Relaxed structures from a DFT study of the reaction O-SiMe2(NMe2)* + H2O2 → O-SiMe(NMe2)(OMe)* + H2O (oxidant's insertion; following O-H* + SiMe2(NMe2)2 → O-SiMe2(NMe2)* + HNMe2; the grafted Si is bonded to one O of the surface) on α-cristobalite SiO2(101) with 4.9 single silanols per nm²

They can include metastable forms and reference structures, such as a clean host or a free molecule. Learned potentials proposed many of the starting structures, and made any amorphous part.

A slab (C4H29NO66Si33), relaxed in r2SCAN+rVV10 with the first 40 atoms held:
133
Lattice="12.8567 0 0 -2.0524 12.6918 0 0 0 27.5" pbc="T T F"
H 7.08 2.814 6
H 3.353 5.987 6
H -0.375 9.16 6
H 8.755 12.333 6
H 1.73 0.184 6.474
H 10.859 3.357 6.474
H 7.132 6.53 6.474
H 3.405 9.703 6.474
O 5.86 1.102 7.332
O 2.133 4.275 7.332
O 11.262 7.448 7.332
O 7.535 10.621 7.332
Si 6.589 2.542 7.355
Si 2.862 5.715 7.355
Si -0.866 8.888 7.355
Si 8.264 12.061 7.355
Si 2.254 0.295 7.843
O 9.267 0.518 7.773
Si 11.383 3.467 7.843
O 5.539 3.691 7.773
Si 7.656 6.64 7.843
O 1.812 6.864 7.773
Si 3.929 9.813 7.843
O 10.941 10.037 7.773
O 0 2.816 7.898
O 9.129 5.989 7.898
O 5.402 9.162 7.898
O 1.675 12.335 7.898
Si 5.232 0.017 8.345
O 2.383 1.84 8.29
Si 1.505 3.19 8.345
O 11.512 5.013 8.29
Si 10.634 6.363 8.345
O 7.785 8.186 8.29
Si 6.907 9.536 8.345
O 4.058 11.358 8.29
O 7.806 2.577 8.414
O 4.078 5.75 8.414
O 0.351 8.923 8.414
O 9.481 12.096 8.414
Si 9.103 1.716 8.837
Si 10.777 11.239 8.848
O 10.405 2.674 8.866
Si 5.376 4.888 8.854
O 6.679 5.845 8.864
Si 1.654 8.07 8.861
O 2.958 9.021 8.861
O -0.775 12.192 8.864
O 5.302 0.675 9.811
O 1.51 3.83 9.829
O 10.648 6.982 9.834
O 6.911 10.181 9.827
O 8.908 1.069 10.304
O 5.185 4.285 10.341
O 10.55 10.671 10.342
O 1.493 7.554 10.386
Si 4.619 0.413 11.241
O 1.802 11.683 11.176
O 0.056 2.236 11.313
Si 0.88 3.634 11.299
Si 10.009 6.819 11.302
O 5.559 8.529 11.333
Si 6.299 9.966 11.302
O 9.141 5.458 11.374
O 3.582 1.612 11.544
O 9.044 8.074 11.61
O -0.095 4.868 11.654
O 5.28 11.169 11.662
Si 9.425 1.358 11.801
Si -1.75 10.896 11.845
Si 5.68 4.478 11.873
Si 1.983 7.779 11.92
O 9.572 2.939 12.043
O -0.285 10.256 11.987
O 10.873 0.707 12.083
O 7.156 3.859 12.093
O 5.793 6.047 12.225
O 3.45 7.153 12.157
O -1.613 12.471 12.192
O 2.085 9.337 12.348
O 5.767 0.448 12.386
Si 12.409 1.111 12.357
O 2.065 3.596 12.398
Si 8.698 4.261 12.361
O 11.188 6.825 12.405
Si 5.012 7.446 12.416
O 7.493 10.046 12.39
Si 1.226 10.711 12.35
Si 3.369 2.695 12.731
O 8.37 0.664 12.826
O 4.646 3.687 12.839
Si -0.327 6 12.798
Si 8.804 9.185 12.761
Si 5.054 12.321 12.773
O 0.937 6.997 12.872
O 10.088 10.161 12.868
O 1.292 11.54 13.731
O 12.503 1.682 13.889
O 9.021 4.718 13.891
O 5.249 8.01 13.919
H 3.149 0.919 14.045
O 3.067 1.886 14.112
H 0.518 1.929 14.224
H 6.165 8.148 14.191
O 8.432 8.481 14.184
O 4.909 11.681 14.236
O -0.529 5.345 14.266
H 9.19 3.957 14.477
H 11.424 5.081 14.466
H 8.989 7.763 14.497
H 1.953 11.332 14.502
H 9.113 0.832 14.629
H 10.984 2.144 14.762
H 3.642 9.287 15
O 10.084 2.397 15.06
H 5.257 1.425 15.385
O 9.531 1.121 15.462
H 1.942 9.137 15.466
C 2.904 9.577 15.746
N 2.781 11.042 15.804
Si 4.311 11.921 15.751
H 6.958 1.585 15.851
C 6.037 1.027 16.038
H 0.853 10.972 16.629
H 3.202 9.158 16.715
H 5.792 10.173 16.655
C 1.817 11.445 16.834
H 1.673 12.525 16.816
C 5.545 11.201 16.928
H 6.469 11.784 16.908
H 5.747 1.228 17.072
H 2.135 11.145 17.84
H 5.174 11.201 17.956

A slab (C4H29NO66Si33), relaxed in r2SCAN+rVV10 with the first 40 atoms held:
133
Lattice="12.8567 0 0 -2.0524 12.6918 0 0 0 27.5" pbc="T T F"
H 7.08 2.814 6
H 3.353 5.987 6
H -0.375 9.16 6
H 8.755 12.333 6
H 1.73 0.184 6.474
H 10.859 3.357 6.474
H 7.132 6.53 6.474
H 3.405 9.703 6.474
O 5.86 1.102 7.332
O 2.133 4.275 7.332
O 11.262 7.448 7.332
O 7.535 10.621 7.332
Si 6.589 2.542 7.355
Si 2.862 5.715 7.355
Si -0.866 8.888 7.355
Si 8.264 12.061 7.355
Si 2.254 0.295 7.843
O 9.267 0.518 7.773
Si 11.383 3.467 7.843
O 5.539 3.691 7.773
Si 7.656 6.64 7.843
O 1.812 6.864 7.773
Si 3.929 9.813 7.843
O 10.941 10.037 7.773
O 0 2.816 7.898
O 9.129 5.989 7.898
O 5.402 9.162 7.898
O 1.675 12.335 7.898
Si 5.232 0.017 8.345
O 2.383 1.84 8.29
Si 1.505 3.19 8.345
O 11.512 5.013 8.29
Si 10.634 6.363 8.345
O 7.785 8.186 8.29
Si 6.907 9.536 8.345
O 4.058 11.358 8.29
O 7.806 2.577 8.414
O 4.078 5.75 8.414
O 0.351 8.923 8.414
O 9.481 12.096 8.414
Si 9.106 1.722 8.849
Si 10.776 11.236 8.848
O 10.409 2.676 8.864
Si 5.372 4.888 8.851
O 6.679 5.841 8.866
Si 1.654 8.07 8.857
O 2.957 9.022 8.861
O -0.777 12.191 8.866
O 5.296 0.658 9.819
O 1.51 3.82 9.833
O 10.674 6.978 9.836
O 6.921 10.161 9.832
O 5.128 4.287 10.33
O 10.537 10.653 10.335
O 8.928 1.159 10.352
O 1.489 7.548 10.377
Si 4.604 0.373 11.242
O 1.766 11.653 11.161
O 0.076 2.179 11.293
Si 0.878 3.592 11.296
O 9.165 5.355 11.251
Si 10.01 6.737 11.282
O 5.542 8.483 11.311
Si 6.292 9.918 11.296
O 3.568 1.573 11.55
O 9.014 7.966 11.605
O 5.271 11.122 11.635
O -0.115 4.805 11.666
Si 11.072 10.841 11.849
Si 9.394 1.375 11.885
Si 5.643 4.454 11.854
Si 1.962 7.765 11.915
O 7.123 3.828 11.998
O -0.311 10.218 11.992
O 10.856 0.735 12.142
O 5.764 6.014 12.241
O 3.424 7.129 12.163
O -1.661 12.412 12.221
O 9.528 2.938 12.28
Si 8.632 4.284 12.343
Si 1.198 10.685 12.342
O 5.738 0.376 12.396
Si 12.409 1.084 12.36
O 2.057 3.56 12.401
O 11.151 6.715 12.425
Si 4.988 7.421 12.41
O 2.071 9.321 12.352
O 7.479 9.963 12.395
Si 3.358 2.658 12.732
O 8.329 0.611 12.824
O 4.637 3.647 12.837
Si -0.328 5.945 12.809
O 0.895 6.994 12.845
Si 8.782 9.081 12.755
Si 5.043 12.259 12.761
O 10.059 10.072 12.851
O 1.258 11.522 13.723
O 8.756 4.991 13.803
O -0.269 1.683 13.882
O 5.224 8.003 13.908
H 3.145 0.884 14.045
O 3.042 1.849 14.114
H 0.636 1.862 14.174
H 6.141 8.167 14.166
O 8.44 8.342 14.168
O 4.882 11.554 14.195
O -0.404 5.315 14.293
H 8.755 7.435 14.263
H 9.186 4.47 14.499
H 11.809 4.62 14.485
H 1.927 11.327 14.477
H 11.188 1.938 14.886
H 3.546 9.242 15.027
H 5.376 1.394 15.355
O 10.365 2.159 15.382
O 10.508 3.598 15.477
H 1.843 9.177 15.508
H 7.106 1.478 15.695
Si 4.339 11.847 15.712
C 2.827 9.575 15.776
N 2.773 11.045 15.814
C 6.174 0.976 15.973
H 10.69 3.713 16.419
H 5.745 10.041 16.622
H 0.845 11.098 16.639
H 3.112 9.155 16.748
C 1.837 11.512 16.839
H 6.513 11.614 16.831
H 1.761 12.599 16.816
C 5.558 11.085 16.883
H 5.964 1.227 17.015
H 2.135 11.199 17.848
H 5.21 11.12 17.918

A slab (C4H29NO66Si33), relaxed in r2SCAN+rVV10 with the first 40 atoms held:
133
Lattice="12.8567 0 0 -2.0524 12.6918 0 0 0 27.5" pbc="T T F"
H 7.08 2.814 6
H 3.353 5.987 6
H -0.375 9.16 6
H 8.755 12.333 6
H 1.73 0.184 6.474
H 10.859 3.357 6.474
H 7.132 6.53 6.474
H 3.405 9.703 6.474
O 5.86 1.102 7.332
O 2.133 4.275 7.332
O 11.262 7.448 7.332
O 7.535 10.621 7.332
Si 6.589 2.542 7.355
Si 2.862 5.715 7.355
Si -0.866 8.888 7.355
Si 8.264 12.061 7.355
Si 2.254 0.295 7.843
O 9.267 0.518 7.773
Si 11.383 3.467 7.843
O 5.539 3.691 7.773
Si 7.656 6.64 7.843
O 1.812 6.864 7.773
Si 3.929 9.813 7.843
O 10.941 10.037 7.773
O 0 2.816 7.898
O 9.129 5.989 7.898
O 5.402 9.162 7.898
O 1.675 12.335 7.898
Si 5.232 0.017 8.345
O 2.383 1.84 8.29
Si 1.505 3.19 8.345
O 11.512 5.013 8.29
Si 10.634 6.363 8.345
O 7.785 8.186 8.29
Si 6.907 9.536 8.345
O 4.058 11.358 8.29
O 7.806 2.577 8.414
O 4.078 5.75 8.414
O 0.351 8.923 8.414
O 9.481 12.096 8.414
Si 9.107 1.721 8.85
Si 10.775 11.236 8.848
O 10.408 2.678 8.862
Si 5.372 4.888 8.852
O 6.678 5.841 8.865
Si 1.655 8.072 8.854
O 2.958 9.022 8.862
O -0.777 12.191 8.865
O 5.286 0.664 9.818
O 1.524 3.813 9.834
O 10.669 6.977 9.839
O 6.915 10.163 9.832
O 8.946 1.142 10.347
O 5.125 4.293 10.333
O 10.54 10.65 10.334
O 1.487 7.558 10.379
Si 4.589 0.397 11.241
O 1.744 11.68 11.169
O 0.048 2.211 11.311
Si 0.867 3.607 11.286
O 9.101 5.404 11.252
Si 9.975 6.76 11.275
O 5.521 8.518 11.33
Si 6.281 9.949 11.298
O 3.556 1.605 11.543
O -0.111 4.852 11.601
O 9.018 8.018 11.592
O 5.27 11.163 11.627
Si 11.064 10.861 11.85
Si 9.395 1.408 11.881
Si 5.63 4.473 11.86
Si 1.96 7.792 11.913
O 7.101 3.839 12.024
O -0.321 10.234 12.014
O 10.849 0.765 12.181
O 9.528 2.985 12.193
O 5.75 6.037 12.232
O 3.412 7.149 12.182
O -1.665 12.436 12.195
Si 8.613 4.307 12.348
O 5.72 0.402 12.396
Si 12.405 1.105 12.385
O 2.029 3.593 12.414
O 11.117 6.713 12.43
Si 4.979 7.443 12.422
O 2.06 9.344 12.353
O 7.467 9.996 12.398
Si 1.187 10.711 12.354
Si 3.336 2.685 12.727
Si -0.346 5.971 12.745
O 8.31 0.668 12.815
O 4.607 3.68 12.842
O 0.882 7.012 12.84
Si 8.772 9.115 12.756
Si 5.038 12.302 12.754
O 10.047 10.108 12.86
O 1.254 11.545 13.735
O 8.757 4.989 13.81
O -0.221 1.669 13.908
O 5.212 8.009 13.925
H 3.145 0.909 14.048
O 3.006 1.871 14.105
H 0.702 1.755 14.188
O -0.502 5.248 14.207
H 6.127 8.174 14.188
O 8.425 8.364 14.159
O 4.889 11.595 14.189
H 8.749 7.462 14.27
H 9.224 4.482 14.507
H 1.938 11.375 14.485
H 0.311 5.15 14.709
H 11.146 3.869 14.785
H 11.016 1.827 14.957
O 10.132 2.227 15.051
H 3.575 9.32 15.084
H 5.412 1.482 15.27
O 10.473 3.588 15.438
H 7.137 1.565 15.636
H 1.869 9.26 15.553
Si 4.355 11.939 15.701
C 2.849 9.669 15.818
N 2.787 11.139 15.818
C 6.198 1.075 15.91
H 0.857 11.22 16.641
H 5.766 10.161 16.663
H 3.84 0.022 16.8
H 3.128 9.276 16.804
C 1.853 11.626 16.837
H 6.518 11.746 16.842
H 5.974 1.354 16.942
C 5.569 11.209 16.896
H 2.148 11.325 17.85
H 5.211 11.267 17.926

A slab (C4H29NO66Si33), relaxed in r2SCAN+rVV10 with the first 40 atoms held:
133
Lattice="12.8567 0 0 -2.0524 12.6918 0 0 0 27.5" pbc="T T F"
H 7.08 2.814 6
H 3.353 5.987 6
H -0.375 9.16 6
H 8.755 12.333 6
H 1.73 0.184 6.474
H 10.859 3.357 6.474
H 7.132 6.53 6.474
H 3.405 9.703 6.474
O 5.86 1.102 7.332
O 2.133 4.275 7.332
O 11.262 7.448 7.332
O 7.535 10.621 7.332
Si 6.589 2.542 7.355
Si 2.862 5.715 7.355
Si -0.866 8.888 7.355
Si 8.264 12.061 7.355
Si 2.254 0.294 7.843
O 9.266 0.518 7.774
Si 11.383 3.467 7.843
O 5.539 3.691 7.774
Si 7.656 6.64 7.843
O 1.812 6.864 7.774
Si 3.929 9.813 7.843
O 10.942 10.037 7.774
O 0 2.816 7.898
O 9.129 5.989 7.898
O 5.402 9.162 7.898
O 1.675 12.335 7.898
Si 5.232 0.017 8.345
O 2.383 1.84 8.29
Si 1.505 3.19 8.345
O 11.512 5.013 8.29
Si 10.634 6.363 8.345
O 7.785 8.186 8.29
Si 6.907 9.536 8.345
O 4.058 11.358 8.29
O 7.806 2.577 8.414
O 4.078 5.75 8.414
O 0.351 8.923 8.414
O 9.48 12.096 8.414
Si 9.106 1.722 8.849
Si 10.776 11.236 8.849
O 10.409 2.676 8.864
Si 5.372 4.888 8.851
O 6.679 5.841 8.866
Si 1.654 8.07 8.857
O 2.957 9.021 8.861
O -0.777 12.191 8.866
O 5.298 0.658 9.819
O 1.511 3.821 9.833
O 10.675 6.978 9.836
O 6.922 10.161 9.832
O 5.127 4.288 10.331
O 10.537 10.653 10.335
O 8.928 1.159 10.352
O 1.488 7.549 10.377
Si 4.606 0.372 11.242
O 9.166 5.354 11.25
O 1.768 11.652 11.161
O 0.078 2.178 11.292
Si 0.88 3.591 11.296
Si 10.011 6.736 11.282
O 5.544 8.482 11.311
Si 6.294 9.917 11.296
O 3.57 1.572 11.551
O 9.015 7.965 11.606
O 5.273 11.12 11.635
O -0.114 4.804 11.668
Si 11.073 10.841 11.849
Si 9.394 1.375 11.886
Si 5.643 4.455 11.855
Si 1.962 7.766 11.915
O 7.123 3.828 11.997
O -0.31 10.219 11.992
O 10.857 0.736 12.142
O 5.764 6.014 12.244
O 3.424 7.129 12.161
O -1.66 12.412 12.222
O 9.528 2.938 12.281
Si 8.632 4.284 12.342
Si 1.199 10.685 12.342
O 5.739 0.374 12.397
Si 12.409 1.084 12.359
O 2.058 3.559 12.401
O 11.152 6.714 12.425
Si 4.987 7.421 12.411
O 2.072 9.321 12.353
O 7.48 9.963 12.395
Si 3.359 2.657 12.732
O 8.33 0.611 12.823
O 4.638 3.646 12.838
Si -0.327 5.944 12.81
O 0.895 6.994 12.845
Si 8.784 9.08 12.756
Si 5.045 12.258 12.761
O 10.061 10.071 12.852
O 1.258 11.523 13.722
O 8.755 4.992 13.802
O -0.268 1.684 13.881
O 5.22 8.005 13.908
H 3.146 0.883 14.045
O 3.042 1.848 14.115
H 0.637 1.861 14.174
H 6.136 8.172 14.168
O 8.442 8.342 14.169
O 4.886 11.553 14.195
O -0.403 5.315 14.294
H 8.753 7.434 14.263
H 9.187 4.471 14.498
H 11.814 4.617 14.485
H 1.928 11.331 14.475
H 11.189 1.937 14.888
H 3.545 9.245 15.044
H 5.399 1.404 15.34
O 10.366 2.158 15.384
O 10.509 3.598 15.474
H 1.84 9.19 15.516
H 7.126 1.479 15.697
Si 4.344 11.851 15.712
C 2.824 9.586 15.787
N 2.775 11.056 15.816
C 6.189 0.983 15.967
H 10.69 3.716 16.416
H 5.728 10.037 16.641
H 0.846 11.119 16.64
H 3.102 9.17 16.764
C 1.839 11.533 16.836
H 6.525 11.599 16.813
H 1.764 12.62 16.802
C 5.562 11.089 16.884
H 5.969 1.238 17.006
H 2.136 11.232 17.849
H 5.225 11.149 17.922

A slab (C4H27NO64Si33), relaxed in r2SCAN+rVV10 with the first 40 atoms held:
129
Lattice="12.8567 0 0 -2.0524 12.6918 0 0 0 27.5" pbc="T T F"
H 7.08 2.814 6
H 3.353 5.987 6
H -0.375 9.16 6
H 8.755 12.333 6
H 1.73 0.184 6.474
H 10.859 3.357 6.474
H 7.132 6.53 6.474
H 3.405 9.703 6.474
O 5.86 1.102 7.332
O 2.133 4.275 7.332
O 11.262 7.448 7.332
O 7.535 10.621 7.332
Si 6.589 2.542 7.355
Si 2.862 5.715 7.355
Si -0.866 8.888 7.355
Si 8.264 12.061 7.355
Si 2.254 0.294 7.843
O 9.266 0.518 7.774
Si 11.383 3.467 7.843
O 5.539 3.691 7.774
Si 7.656 6.64 7.843
O 1.812 6.864 7.774
Si 3.929 9.813 7.843
O 10.942 10.037 7.774
O 0 2.816 7.898
O 9.129 5.989 7.898
O 5.402 9.162 7.898
O 1.675 12.335 7.898
Si 5.232 0.017 8.345
O 2.383 1.84 8.29
Si 1.505 3.19 8.345
O 11.512 5.013 8.29
Si 10.634 6.363 8.345
O 7.785 8.186 8.29
Si 6.907 9.536 8.345
O 4.058 11.358 8.29
O 7.806 2.577 8.414
O 4.078 5.75 8.414
O 0.351 8.923 8.414
O 9.48 12.096 8.414
Si 5.371 4.888 8.849
Si 9.106 1.722 8.85
O 10.408 2.677 8.864
O 6.679 5.84 8.867
Si 1.653 8.069 8.86
O 2.957 9.02 8.861
Si 10.776 11.238 8.851
O -0.774 12.189 8.865
O 5.299 0.654 9.821
O 1.534 3.826 9.827
O 10.669 6.972 9.84
O 6.92 10.159 9.833
O 5.121 4.282 10.325
O 10.533 10.677 10.345
O 8.92 1.169 10.357
O 1.485 7.547 10.381
Si 4.611 0.362 11.243
O 0.078 2.156 11.231
O 1.786 11.635 11.165
Si 0.88 3.565 11.274
O 9.183 5.349 11.279
Si 10.023 6.737 11.295
O 5.541 8.473 11.305
Si 6.289 9.909 11.295
O 3.568 1.556 11.551
O -0.119 4.779 11.632
O 9.026 7.963 11.625
O 5.265 11.108 11.638
Si 5.628 4.448 11.849
Si 9.394 1.368 11.891
Si 1.949 7.749 11.924
Si 11.067 10.867 11.861
O 7.108 3.815 11.996
O -0.318 10.236 11.991
O 10.864 0.754 12.131
O 5.754 6.005 12.241
O 3.418 7.127 12.169
O 9.495 2.927 12.321
Si 8.613 4.28 12.345
Si 1.195 10.681 12.347
O -1.667 12.429 12.262
O 5.748 0.376 12.396
Si 12.413 1.118 12.367
O 2.043 3.532 12.397
O 11.172 6.713 12.429
Si 4.983 7.416 12.409
O 2.045 9.302 12.373
O 7.473 9.954 12.396
Si 3.351 2.641 12.732
O 8.34 0.586 12.831
O 4.623 3.641 12.834
Si -0.329 5.896 12.792
O 0.893 6.952 12.848
Si 8.785 9.088 12.763
Si 5.043 12.246 12.765
O 10.056 10.084 12.855
O 1.264 11.525 13.723
O -0.242 1.809 13.834
O 8.72 5.033 13.791
O 5.231 7.998 13.905
H 3.148 0.865 14.042
O 3.06 1.832 14.118
H 0.665 1.822 14.167
O -0.464 5.189 14.242
H 6.149 8.17 14.154
O 8.44 8.366 14.184
O 4.87 11.542 14.198
H -0.576 4.233 14.251
H 8.818 7.49 14.32
H 1.92 11.307 14.484
H 8.547 4.514 14.579
H 3.53 9.197 15.016
H 5.355 1.346 15.388
H 1.822 9.134 15.476
Si 4.319 11.797 15.719
H 7.08 1.431 15.751
C 2.804 9.526 15.759
N 2.753 10.996 15.81
C 6.147 0.923 16.011
H 5.698 9.968 16.62
H 0.827 11.034 16.641
H 3.076 9.097 16.731
C 1.816 11.456 16.839
H 6.502 11.523 16.823
H 1.729 12.542 16.816
C 5.535 11.017 16.88
H 5.923 1.158 17.053
H 2.12 11.145 17.847
H 5.194 11.06 17.917

A slab (C4H27NO65Si33), relaxed in r2SCAN+rVV10 with the first 40 atoms held:
130
Lattice="12.8567 0 0 -2.0524 12.6918 0 0 0 27.5" pbc="T T F"
H 7.08 2.814 6
H 3.353 5.987 6
H -0.375 9.16 6
H 8.755 12.333 6
H 1.73 0.184 6.474
H 10.859 3.357 6.474
H 7.132 6.53 6.474
H 3.405 9.703 6.474
O 5.86 1.102 7.332
O 2.133 4.275 7.332
O 11.262 7.448 7.332
O 7.535 10.621 7.332
Si 6.589 2.542 7.355
Si 2.862 5.715 7.355
Si -0.866 8.888 7.355
Si 8.264 12.061 7.355
Si 2.254 0.295 7.843
O 9.267 0.518 7.773
Si 11.383 3.467 7.843
O 5.539 3.691 7.773
Si 7.656 6.64 7.843
O 1.812 6.864 7.773
Si 3.929 9.813 7.843
O 10.941 10.037 7.773
O 0 2.816 7.898
O 9.129 5.989 7.898
O 5.402 9.162 7.898
O 1.675 12.335 7.898
Si 5.232 0.017 8.345
O 2.383 1.84 8.29
Si 1.505 3.19 8.345
O 11.512 5.013 8.29
Si 10.634 6.363 8.345
O 7.785 8.186 8.29
Si 6.907 9.536 8.345
O 4.058 11.358 8.29
O 7.806 2.577 8.414
O 4.078 5.75 8.414
O 0.351 8.923 8.414
O 9.481 12.096 8.414
Si 9.108 1.721 8.847
Si 5.379 4.891 8.847
Si 10.774 11.236 8.848
O 10.407 2.678 8.863
O 6.679 5.85 8.864
Si 1.651 8.066 8.858
O 2.954 9.02 8.863
O -0.775 12.187 8.867
O 5.239 0.648 9.828
O 1.548 3.821 9.83
O 10.674 7.01 9.82
O 6.899 10.179 9.83
O 8.942 1.142 10.347
O 5.21 4.283 10.334
O 10.507 10.655 10.328
O 1.477 7.506 10.366
O 0.136 2.125 11.242
O 9.218 5.341 11.218
Si 4.61 0.401 11.292
Si 0.9 3.552 11.278
Si 10.012 6.752 11.261
O 5.499 8.534 11.307
Si 6.288 9.945 11.303
O 1.818 11.658 11.308
O 3.589 1.601 11.648
O -0.134 4.747 11.617
O 8.991 7.947 11.612
O 5.288 11.149 11.704
Si 11.085 10.817 11.831
Si 9.461 1.37 11.863
Si 5.705 4.508 11.857
Si 1.956 7.694 11.906
O -0.304 10.167 11.89
O 10.919 0.733 12.11
O 7.177 3.892 12.119
O 3.43 7.075 12.136
O 9.589 2.938 12.227
O 5.824 6.078 12.194
O -1.624 12.374 12.235
Si 8.72 4.291 12.35
O 2.057 9.244 12.341
O 5.81 0.476 12.376
Si 12.475 1.069 12.364
O 2.048 3.573 12.418
O 11.172 6.745 12.389
Si 4.979 7.441 12.39
O 7.489 9.967 12.385
Si 1.176 10.608 12.377
Si -0.362 5.885 12.747
O 8.405 0.634 12.839
Si 3.388 2.741 12.786
O 4.662 3.743 12.824
O 0.91 6.875 12.839
Si 8.784 9.079 12.753
O 10.082 10.038 12.84
Si 5.08 12.332 12.782
O -0.154 1.724 13.841
O 8.935 4.958 13.826
O 1.082 11.274 13.83
O 5.19 8.007 13.897
H 9.849 4.943 14.145
H 0.736 1.627 14.202
O 3.111 2.099 14.247
O -0.721 5.173 14.172
H 6.103 8.166 14.171
O 8.421 8.366 14.174
H -0.32 4.314 14.34
H 8.762 7.476 14.315
O 4.852 11.736 14.267
H 1.804 11.257 14.522
H 3.811 1.551 14.644
H 6.871 2.238 14.56
H 3.774 9.469 15.092
C 6.222 2.209 15.439
H 5.528 3.045 15.384
O 5.451 0.999 15.466
H 2.126 9.167 15.648
Si 4.114 12.215 15.64
C 3.051 9.708 15.87
N 2.778 11.15 15.899
H 6.827 2.302 16.343
H 0.857 10.994 16.73
H 8.258 0.205 16.754
H 3.432 9.347 16.833
C 1.805 11.497 16.938
H 1.627 12.571 16.942
C 5.375 12.229 16.989
H 5.794 11.227 17.109
H 2.145 11.188 17.935
H 4.948 12.536 17.945

A slab (C4H27NO65Si33), relaxed in r2SCAN+rVV10 with the first 40 atoms held:
130
Lattice="12.8567 0 0 -2.0524 12.6918 0 0 0 27.5" pbc="T T F"
H 7.08 2.814 6
H 3.353 5.987 6
H -0.375 9.16 6
H 8.755 12.333 6
H 1.73 0.184 6.474
H 10.859 3.357 6.474
H 7.132 6.53 6.474
H 3.405 9.703 6.474
O 5.86 1.102 7.332
O 2.133 4.275 7.332
O 11.262 7.448 7.332
O 7.535 10.621 7.332
Si 6.589 2.542 7.355
Si 2.862 5.715 7.355
Si -0.866 8.888 7.355
Si 8.264 12.061 7.355
Si 2.254 0.295 7.843
O 9.267 0.518 7.773
Si 11.383 3.467 7.843
O 5.539 3.691 7.773
Si 7.656 6.64 7.843
O 1.812 6.864 7.773
Si 3.929 9.813 7.843
O 10.941 10.037 7.773
O 0 2.816 7.898
O 9.129 5.989 7.898
O 5.402 9.162 7.898
O 1.675 12.335 7.898
Si 5.232 0.017 8.345
O 2.383 1.84 8.29
Si 1.505 3.19 8.345
O 11.512 5.013 8.29
Si 10.634 6.363 8.345
O 7.785 8.186 8.29
Si 6.907 9.536 8.345
O 4.058 11.358 8.29
O 7.806 2.577 8.414
O 4.078 5.75 8.414
O 0.351 8.923 8.414
O 9.481 12.096 8.414
Si 9.107 1.721 8.848
Si 10.776 11.238 8.85
O 10.408 2.678 8.863
Si 5.377 4.888 8.853
O 6.678 5.846 8.865
Si 1.651 8.069 8.862
O 2.957 9.018 8.862
O -0.774 12.189 8.865
O 5.282 0.654 9.821
O 1.533 3.826 9.827
O 10.659 7.005 9.823
O 6.909 10.159 9.834
O 8.927 1.151 10.348
O 5.182 4.284 10.341
O 10.532 10.672 10.342
O 1.464 7.552 10.385
Si 4.591 0.379 11.247
O 0.069 2.162 11.237
O 9.165 5.36 11.221
O 1.774 11.646 11.194
Si 0.868 3.572 11.27
Si 9.976 6.762 11.257
O 5.479 8.523 11.315
Si 6.26 9.941 11.293
O 3.551 1.58 11.546
O -0.138 4.789 11.61
O 8.97 7.978 11.595
O 5.259 11.162 11.625
Si 9.401 1.386 11.877
Si 5.642 4.488 11.881
Si 1.913 7.747 11.935
Si 11.051 10.865 11.862
O -0.333 10.239 12.011
O 10.861 0.76 12.147
O 7.126 3.906 12.137
O 9.529 2.955 12.24
O 5.731 6.056 12.234
O 3.381 7.128 12.182
O -1.677 12.427 12.259
O 5.733 0.42 12.393
Si 12.412 1.12 12.375
O 2.024 3.559 12.403
Si 8.667 4.314 12.36
O 11.128 6.755 12.393
Si 4.94 7.451 12.414
O 2.01 9.296 12.394
O 7.441 9.973 12.4
Si 1.178 10.688 12.373
Si 3.341 2.669 12.727
Si 8.75 9.094 12.749
O 8.33 0.639 12.826
O 4.607 3.674 12.828
Si -0.395 5.91 12.751
O 10.029 10.079 12.844
Si 5.034 12.298 12.755
O 0.856 6.928 12.853
O 1.251 11.527 13.749
O -0.21 1.803 13.839
O 8.89 5.002 13.825
O 5.177 8.03 13.912
H 3.158 0.897 14.051
O 3.045 1.862 14.114
H 0.696 1.758 14.173
H 9.798 4.965 14.158
O -0.742 5.18 14.167
H 6.092 8.198 14.172
O 8.407 8.362 14.165
O 4.854 11.591 14.187
H -0.387 4.294 14.302
H 8.719 7.456 14.278
H 1.918 11.331 14.513
H 3.552 9.266 15.047
H 6.792 10.378 15.448
H 5.353 1.43 15.469
H 1.868 9.178 15.586
H 7.095 1.503 15.738
Si 4.318 11.881 15.703
C 2.852 9.6 15.813
N 2.767 11.07 15.825
C 6.177 0.99 16.035
C 6.357 10.231 16.439
H 5.901 9.238 16.482
H 0.858 11.098 16.696
O 5.396 11.238 16.735
H 3.18 9.211 16.784
H 1.748 12.619 16.831
C 1.846 11.534 16.868
H 6.015 1.195 17.094
H 7.148 10.289 17.186
H 2.179 11.243 17.872
